Relaxed point defects in V3C2 (R-3c)

Each is one defect in a periodic cell, named by the atoms that it adds and removes. Nearby atoms may have rearranged, and its site needn't be the most stable one. Unless it was free, the lattice is the bulk crystal's, which may come from another functional.

Cu in place of one V atom (C32CuV47), relaxed in r2SCAN:
80
Lattice="5.0602 8.7646 0 0 -17.5292 0 0 -29.2153 -9.1697" pbc="T T T"
C 2.525 -39.447 -9.051
C 0.013 -35.053 -9.041
C 5.055 -35.068 -9.033
C 2.512 -30.654 -9.007
V 3.351 -26.311 -8.066
V 0.813 -39.496 -8.023
V 0.902 -36.518 -8.025
V 3.334 -35.113 -8.024
V 0.813 -33.536 -8.015
V 3.429 -32.124 -8.013
V 0.768 -30.721 -8.047
V 3.377 -29.114 -8.049
V 0.91 -27.76 -8.005
V 0.803 -24.785 -8.021
V 3.433 -23.377 -8.028
V 3.31 -20.392 -8.046
C 2.531 -33.594 -7.002
C 5.06 -29.221 -6.999
C 2.535 -24.829 -7.019
C 5.041 -20.472 -7.039
C 2.557 -27.761 -6.764
C 0.015 -32.115 -6.737
C 0.003 -23.376 -6.737
C 2.537 -18.986 -6.74
V 1.731 -26.237 -5.765
V 1.731 -32.194 -5.698
Cu 1.685 -29.215 -5.731
V 4.241 -27.792 -5.739
V 4.163 -24.827 -5.739
V 1.725 -23.424 -5.734
V 4.286 -21.834 -5.718
V 1.628 -20.451 -5.731
V 4.286 -19.067 -5.744
V 1.725 -17.478 -5.728
V 4.163 -16.074 -5.723
V 4.241 -13.109 -5.723
C 0.015 -26.315 -4.726
C 2.537 -21.915 -4.722
C 0.003 -17.525 -4.725
C 2.557 -13.14 -4.698
C 2.531 -24.837 -4.46
C 5.06 -11.681 -4.464
C 5.041 -20.429 -4.423
C 2.535 -16.073 -4.443
V 0.91 -13.141 -3.457
V 0.813 -24.894 -3.447
V 0.902 -21.912 -3.437
V 3.31 -20.509 -3.416
V 0.813 -18.934 -3.439
V 3.433 -17.525 -3.434
V 0.803 -16.117 -3.441
V 3.351 -14.59 -3.396
V 3.377 -11.788 -3.414
V 0.768 -10.181 -3.415
V 3.429 -8.777 -3.45
V 3.334 -5.788 -3.438
C 2.512 -10.247 -2.455
C 0.013 -23.378 -2.421
C 2.525 -18.983 -2.411
C 5.055 -5.834 -2.429
C 2.526 -13.16 -2.153
C 5.052 -8.765 -2.165
C 2.521 -4.38 -2.151
C 5.053 0 -2.157
V 4.144 -10.238 -1.162
V 1.723 -8.824 -1.161
V 4.24 -7.25 -1.151
V 1.706 -17.577 -1.146
V 1.616 -14.608 -1.146
V 4.249 -13.2 -1.143
V 1.706 -11.639 -1.146
V 1.626 -5.843 -1.146
V 4.24 -4.436 -1.141
V 1.723 -2.862 -1.131
V 4.144 -1.449 -1.13
V 4.249 1.514 -1.149
C 2.521 -7.307 -0.141
C 5.052 -2.921 -0.127
C 2.526 1.474 -0.139
C 5.053 5.843 -0.136

Cu in place of one C atom (C31CuV48), relaxed in r2SCAN:
80
Lattice="5.0602 8.7646 0 0 -17.5292 0 0 -29.2153 -9.1697" pbc="T T T"
C 2.475 -39.505 -9.066
C 0 -35.058 -9.069
C 5.032 -34.978 -9.066
C 2.614 -30.692 -9.066
V 0.739 -39.494 -8.028
V 0.831 -36.499 -7.993
V 3.334 -35.172 -7.998
V 0.832 -33.618 -7.993
V 3.471 -32.2 -8.028
Cu 0 -29.215 -8.038
V 3.295 -29.124 -7.998
V 3.397 -26.294 -7.993
V 0.849 -24.716 -8.028
V 3.492 -23.349 -7.998
V 1.087 -31.067 -7.947
V 1.06 -27.347 -7.947
V 2.913 -20.466 -7.947
C 2.565 -33.639 -6.987
C 5.007 -29.225 -6.987
C 2.548 -24.782 -6.987
C 0.01 -32.185 -6.681
C 2.567 -27.722 -6.681
C 0 -23.372 -6.726
C 2.484 -18.974 -6.681
V 1.737 -32.226 -5.699
V 1.648 -29.256 -5.749
V 4.255 -27.802 -5.7
V 1.738 -26.205 -5.699
V 4.157 -24.843 -5.7
V 1.71 -23.42 -5.699
V 4.201 -21.858 -5.749
V 1.584 -20.45 -5.699
V 4.272 -19.003 -5.749
V 1.708 -17.472 -5.7
V 4.164 -16.065 -5.699
V 4.246 -13.103 -5.699
C 0.006 -26.306 -4.716
C 2.538 -21.9 -4.716
C 0 -17.529 -4.653
C 2.517 -13.146 -4.716
C 0 -29.215 -4.584
C 2.53 -24.824 -4.419
C 2.538 -16.073 -4.419
C 5.053 -11.691 -4.419
V 3.357 -20.501 -3.455
V 0.895 -13.136 -3.455
V 0.808 -10.186 -3.455
V 0.802 -24.887 -3.43
V 0.911 -21.92 -3.43
V 0.79 -18.947 -3.381
V 3.432 -17.552 -3.432
V 0.833 -16.137 -3.381
V 3.348 -14.545 -3.43
V 3.324 -11.726 -3.432
V 3.438 -8.74 -3.381
V 3.364 -5.781 -3.432
C 0 -23.372 -2.424
C 2.526 -18.989 -2.422
C 0.001 -14.612 -2.422
C 2.533 -10.222 -2.422
C 2.54 -13.135 -2.176
C 2.536 -4.396 -2.176
C 5.045 0.002 -2.176
C 0 -17.529 -2.102
V 1.623 -14.577 -1.172
V 1.694 -11.635 -1.178
V 1.692 -8.835 -1.172
V 4.258 -4.414 -1.178
V 1.745 -2.882 -1.172
V 4.169 -1.48 -1.178
V 1.728 -17.578 -1.1
V 4.265 -13.192 -1.136
V 4.154 -10.237 -1.1
V 4.238 -7.244 -1.1
V 1.624 -5.862 -1.136
V 4.232 1.525 -1.136
C 0 -11.686 -0.166
C 2.476 -7.325 -0.111
C 0.046 -2.957 -0.111
C 2.538 1.518 -0.111
